Relaxed crystal structures

HfGeTe (P4/nmm), relaxed in rev-vdW-DF2:
{"group": "P4/nmm", "origin": 2, "cell": {"a": 3.881, "c": 8.466}, "sites": [["Hf", "2c", 0.25, 0.25, 0.2467], ["Ge", "2a", 0.75, 0.25, 0], ["Te", "2c", 0.25, 0.25, 0.6209]]}

ZrSnTe (P4/nmm), relaxed in rev-vdW-DF2:
{"group": "P4/nmm", "origin": 2, "cell": {"a": 4.082, "c": 8.758}, "sites": [["Zr", "2c", 0.25, 0.25, 0.2639], ["Sn", "2a", 0.75, 0.25, 0], ["Te", "2c", 0.25, 0.25, 0.6192]]}

HfGePo (P4/nmm), relaxed in rev-vdW-DF2:
{"group": "P4/nmm", "origin": 2, "cell": {"a": 3.782, "c": 10.266}, "sites": [["Hf", "2c", 0.25, 0.25, 0.2049], ["Ge", "2a", 0.75, 0.25, 0], ["Po", "2c", 0.25, 0.25, 0.6536]]}

HfSiTe (P-3m1), relaxed in rev-vdW-DF2:
{"group": "P-3m1", "cell": {"a": 3.934, "c": 10.259}, "sites": [["Hf", "2c", 0, 0, 0.1701], ["Si", "2d", "1/3", "2/3", 0.9896], ["Te", "2d", "1/3", "2/3", 0.3475]]}

TiGePo (P4/nmm), relaxed in rev-vdW-DF2:
{"group": "P4/nmm", "origin": 2, "cell": {"a": 3.689, "c": 9.896}, "sites": [["Ti", "2c", 0.25, 0.25, 0.2038], ["Ge", "2a", 0.75, 0.25, 0], ["Po", "2c", 0.25, 0.25, 0.6581]]}

PbZrTe (P4/nmm), relaxed in rev-vdW-DF2:
{"group": "P4/nmm", "origin": 2, "cell": {"a": 4.185, "c": 8.797}, "sites": [["Zr", "2c", 0.25, 0.25, 0.2716], ["Pb", "2a", 0.75, 0.25, 0], ["Te", "2c", 0.25, 0.25, 0.6192]]}

TiGeTe (P4/nmm), relaxed in optB86b-vdW:
{"group": "P4/nmm", "origin": 2, "cell": {"a": 3.765, "c": 8.182}, "sites": [["Ti", "2c", 0.25, 0.25, 0.2471], ["Ge", "2a", 0.75, 0.25, 0], ["Te", "2c", 0.25, 0.25, 0.6244]]}
